Relaxed structures: F-43m GaAs(100) on Pm-3m BaSnO3(100)

2 cells of GaAs(100) on 2 of BaSnO3(100), with [001] along [011]; the film is strained by +3.2% and +3.2% in the plane and −3.0% along its normal. The learned potential PET-MAD placed the film on the substrate, for up to three pairs of terminations. DFT then relaxed up to 6 Å on each side of the interface, with the rest of the substrate held and the rest of the film rigid, and the same atoms of each slab alone.

The interface (16 As, 10 Ba, 16 Ga, 30 O and 10 Sn atoms), relaxed in r2SCAN+rVV10:
82
Lattice="4.1233 4.1233 0 -4.1233 4.1233 0 0 0 53.76" pbc="T T F"
O 2.059 2.06 6.508
O 2.059 6.183 6.508
Ba -4.122 4.122 6.633
Ba 0.001 4.122 6.633
Sn -2.063 6.183 8.547
Sn 2.061 6.183 8.547
O 0 2.06 8.569
O -2.061 4.122 8.569
O 2.062 4.122 8.569
O 0 6.183 8.569
O -2.063 2.062 10.618
O 2.061 2.062 10.618
Ba -0.003 4.12 10.647
Ba 4.121 4.12 10.647
Sn -2.062 2.062 12.681
O 0 2.062 12.681
Sn 2.062 2.062 12.681
O -2.062 4.123 12.681
O 2.062 4.123 12.681
O 0 6.185 12.681
Ba 0 0 14.743
O -2.062 2.062 14.743
O 2.062 2.062 14.743
Ba 0 4.123 14.743
Sn -2.062 2.062 16.805
O 0 2.062 16.805
Sn 2.062 2.062 16.805
O -2.062 4.123 16.805
O 2.062 4.123 16.805
O 0 6.185 16.805
Ba 0 0 18.866
O -2.062 2.062 18.866
O 2.062 2.062 18.866
Ba 0 4.123 18.866
O -2.062 4.124 20.846
Sn -2.061 2.072 20.924
O 0.001 2.064 20.923
Sn -2.061 6.176 20.924
O 0.001 6.184 20.923
O 2.064 4.124 21.005
O -2.059 2.236 22.988
Ba -4.101 4.124 22.98
Ba -0.018 4.124 22.98
O -2.059 6.013 22.988
O 2.063 4.125 24.705
O 0.002 2.063 24.974
Sn 2.064 2.161 25.012
Sn 2.064 6.089 25.013
O 0.003 6.187 24.974
O -2.056 4.125 25.353
Ga -2.048 4.126 27.197
As 2.076 2.273 27.832
As 2.076 5.98 27.832
Ga 0.015 2.065 29.216
Ga 0.015 6.19 29.216
As -4.095 4.127 30.604
As 0.001 4.127 30.603
Ga -2.047 4.127 31.976
Ga 2.076 4.128 31.959
As -2.048 2.066 33.339
As -2.048 6.189 33.339
Ga 0.014 2.066 34.709
Ga 0.013 6.189 34.709
As -4.11 4.128 36.079
As 0.014 4.128 36.079
Ga -2.048 4.128 37.45
Ga 2.075 4.128 37.45
As -2.048 2.066 38.82
As -2.048 6.189 38.82
Ga 0.014 2.066 40.19
Ga 0.013 6.189 40.19
As -4.11 4.128 41.561
As 0.014 4.128 41.561
Ga -2.048 4.128 42.931
Ga 2.075 4.128 42.931
As -2.05 2.07 44.296
As -2.049 6.187 44.294
Ga 0.015 2.072 45.7
Ga 0.012 6.193 45.7
As -3.873 4.133 47.168
As -0.223 4.135 47.168
Ga 2.076 4.133 47.249

The strained slab of F-43m GaAs(100) alone (16 As and 16 Ga atoms), relaxed in r2SCAN+rVV10:
32
Lattice="4.1233 4.1233 0 -4.1233 4.1233 0 0 0 33.6" pbc="T T F"
Ga -2.042 4.129 6.954
As 2.081 2.3 7.068
As 2.082 5.958 7.069
Ga 0.02 6.191 8.55
Ga 0.02 2.068 8.55
As -4.109 4.13 9.949
As 0.026 4.13 9.949
Ga -2.042 4.132 11.313
Ga 2.082 4.132 11.32
As -2.042 2.071 12.687
As -2.042 6.194 12.687
Ga 0.02 2.071 14.057
Ga 0.02 6.194 14.057
As -4.104 4.133 15.427
As 0.02 4.133 15.427
Ga -2.042 4.133 16.797
Ga 2.081 4.133 16.797
As -2.042 2.071 18.168
As -2.042 6.194 18.168
Ga 0.02 2.071 19.538
Ga 0.02 6.194 19.538
As -4.104 4.133 20.909
As 0.02 4.133 20.909
Ga -2.042 4.133 22.279
Ga 2.081 4.133 22.279
As -2.043 2.075 23.644
As -2.042 6.192 23.641
Ga 0.021 2.077 25.047
Ga 0.018 6.198 25.048
As -3.866 4.138 26.515
As -0.217 4.14 26.516
Ga 2.082 4.139 26.597

The interface (16 As, 10 Ba, 16 Ga, 30 O and 10 Sn atoms), relaxed in r2SCAN+rVV10:
82
Lattice="4.1233 4.1233 0 -4.1233 4.1233 0 0 0 56" pbc="T T F"
O -0.001 2.059 7.577
Sn 2.06 2.06 7.595
O -2.059 4.122 7.577
O 2.064 4.122 7.577
O -0.001 6.182 7.577
Sn 2.06 6.184 7.595
Ba -0.002 4.12 9.568
O -2.062 6.184 9.621
O 2.062 6.184 9.621
Ba -0.002 8.243 9.568
O 0.001 2.061 11.678
O -2.059 4.122 11.678
O 2.064 4.122 11.678
Sn -2.061 6.183 11.683
O 0.001 6.184 11.678
Sn 2.062 6.183 11.683
Ba 0 0 13.738
O -2.062 2.062 13.738
O 2.062 2.062 13.738
Ba 0 4.123 13.738
Sn -2.062 2.062 15.8
O 0 2.062 15.8
Sn 2.062 2.062 15.8
O -2.062 4.123 15.8
O 2.062 4.123 15.8
O 0 6.185 15.8
Ba 0 0 17.861
O -2.062 2.062 17.861
O 2.062 2.062 17.861
Ba 0 4.123 17.861
Sn -2.062 2.062 19.923
O 0 2.062 19.923
Sn 2.062 2.062 19.923
O -2.062 4.123 19.923
O 2.062 4.123 19.923
O 0 6.185 19.923
Ba 0 0 21.967
Ba 0 4.124 21.967
O -2.06 6.186 21.965
O 2.059 6.185 22.006
Sn 2.061 2.062 24.024
O 2.059 4.093 24.044
O -2.062 4.154 24.041
Sn -2.063 2.062 24.062
O 0.032 2.061 24.066
O -0.034 6.187 24.074
O -2.055 2.065 26.027
Ba -0.006 4.121 26.044
Ba 4.119 4.125 26.044
O 2.058 2.062 26.247
Ga 2.056 2.063 28.157
As -2.07 3.934 28.934
As 2.053 4.316 28.933
Ga -0.008 4.125 30.373
Ga 4.114 4.126 30.373
As -0.013 2.064 31.749
As -0.005 6.187 31.749
Ga 2.053 2.064 33.11
Ga 2.052 6.188 33.114
As -2.071 4.126 34.485
As 2.053 4.126 34.485
Ga -0.009 4.126 35.855
Ga 4.114 4.126 35.855
As -0.009 2.064 37.225
As -0.009 6.188 37.225
Ga 2.053 2.064 38.596
Ga 2.053 6.188 38.596
As -2.071 4.126 39.966
As 2.053 4.126 39.966
Ga -0.009 4.126 41.336
Ga 4.114 4.126 41.336
As -0.009 2.064 42.707
As -0.009 6.188 42.707
Ga 2.053 2.064 44.077
Ga 2.053 6.188 44.077
As -2.072 4.13 45.442
As 2.052 4.123 45.44
Ga -0.008 4.132 46.846
Ga 4.112 4.13 46.846
As 0.228 2.07 48.314
As -0.245 6.195 48.314
Ga -2.07 2.07 48.395

The interface (16 As, 10 Ba, 16 Ga, 30 O and 10 Sn atoms), relaxed in r2SCAN+rVV10:
82
Lattice="4.1233 4.1233 0 -4.1233 4.1233 0 0 0 56" pbc="T T F"
O 2.059 2.06 6.777
O 2.059 6.183 6.777
Ba -4.122 4.122 6.901
Ba 0.001 4.122 6.901
O 0 2.06 8.837
O -2.061 4.122 8.837
O 2.062 4.122 8.837
Sn -2.063 6.183 8.816
O 0 6.183 8.837
Sn 2.061 6.183 8.816
O -2.063 2.062 10.886
O 2.061 2.062 10.886
Ba -0.003 4.12 10.915
Ba 4.121 4.12 10.915
Sn -2.062 2.062 12.95
O 0 2.062 12.95
Sn 2.062 2.062 12.95
O -2.062 4.123 12.95
O 2.062 4.123 12.95
O 0 6.185 12.95
Ba 0 0 15.011
O -2.062 2.062 15.011
O 2.062 2.062 15.011
Ba 0 4.123 15.011
Sn -2.062 2.062 17.073
O 0 2.062 17.073
Sn 2.062 2.062 17.073
O -2.062 4.123 17.073
O 2.062 4.123 17.073
O 0 6.185 17.073
Ba 0 0 19.134
O -2.062 2.062 19.134
O 2.062 2.062 19.134
Ba 0 4.123 19.134
O -0.002 2.051 21.129
Sn -2.05 2.07 21.209
Sn 2.054 2.066 21.179
O -2.041 4.128 21.168
O 2.048 4.133 21.205
O 0.003 6.208 21.261
Ba 0.011 0.014 23.247
O 1.912 2.04 23.22
Ba 0.001 4.119 23.231
O -1.924 2.123 23.302
O 2.163 4.123 25.134
O -0.009 6.135 25.058
Sn -1.973 6.197 25.23
O -2.13 4.193 25.306
Sn 1.957 6.186 25.384
O 0.035 2.277 25.554
As 0.22 3.282 27.11
Ga -1.779 2.186 28.148
Ga 1.744 2.169 28.555
As -2.022 4.202 29.69
As 2.167 4.34 29.695
Ga 0.066 0.213 31.117
Ga 0.072 4.372 31.055
As 0.073 2.302 32.441
As 0.065 6.402 32.469
Ga -1.992 2.298 33.825
Ga 2.131 2.297 33.825
As -1.992 4.359 35.195
As 2.131 4.359 35.195
Ga 0.069 0.236 36.566
Ga 0.069 4.359 36.566
As 0.069 2.297 37.936
As 0.069 6.421 37.936
Ga -1.992 2.298 39.306
Ga 2.131 2.297 39.306
As -1.992 4.359 40.676
As 2.131 4.359 40.676
Ga 0.069 0.236 42.047
Ga 0.069 4.359 42.047
As 0.069 2.297 43.417
As 0.069 6.421 43.417
Ga -1.97 2.301 44.79
Ga 2.107 2.301 44.794
As -1.992 4.361 46.184
As 2.126 4.364 46.184
Ga 0.068 7.947 47.444
Ga 0.067 4.894 47.451
As 0.033 6.424 49.213

The strained slab of F-43m GaAs(100) alone (16 As and 16 Ga atoms), relaxed in r2SCAN+rVV10:
32
Lattice="4.1233 4.1233 0 -4.1233 4.1233 0 0 0 35.84" pbc="T T F"
As 0.074 2.324 6.642
Ga -1.434 2.362 8.404
Ga 1.581 2.362 8.405
As -1.985 4.423 9.676
As 2.132 4.424 9.675
Ga 0.073 0.277 11.067
Ga 0.073 4.442 11.072
As 0.073 2.359 12.435
As 0.073 6.484 12.454
Ga -1.989 2.361 13.813
Ga 2.135 2.361 13.813
As -1.989 4.423 15.183
As 2.135 4.423 15.183
Ga 0.073 0.3 16.553
Ga 0.073 4.423 16.553
As 0.073 2.361 17.924
As 0.073 6.484 17.924
Ga -1.989 2.361 19.294
Ga 2.135 2.361 19.294
As -1.989 4.423 20.664
As 2.135 4.423 20.664
Ga 0.073 0.3 22.035
Ga 0.073 4.423 22.035
As 0.073 2.361 23.405
As 0.073 6.484 23.405
Ga -1.966 2.365 24.777
Ga 2.111 2.364 24.781
As -1.989 4.425 26.171
As 2.13 4.428 26.172
Ga 0.071 4.957 27.439
Ga 0.071 8.011 27.432
As 0.036 6.488 29.201
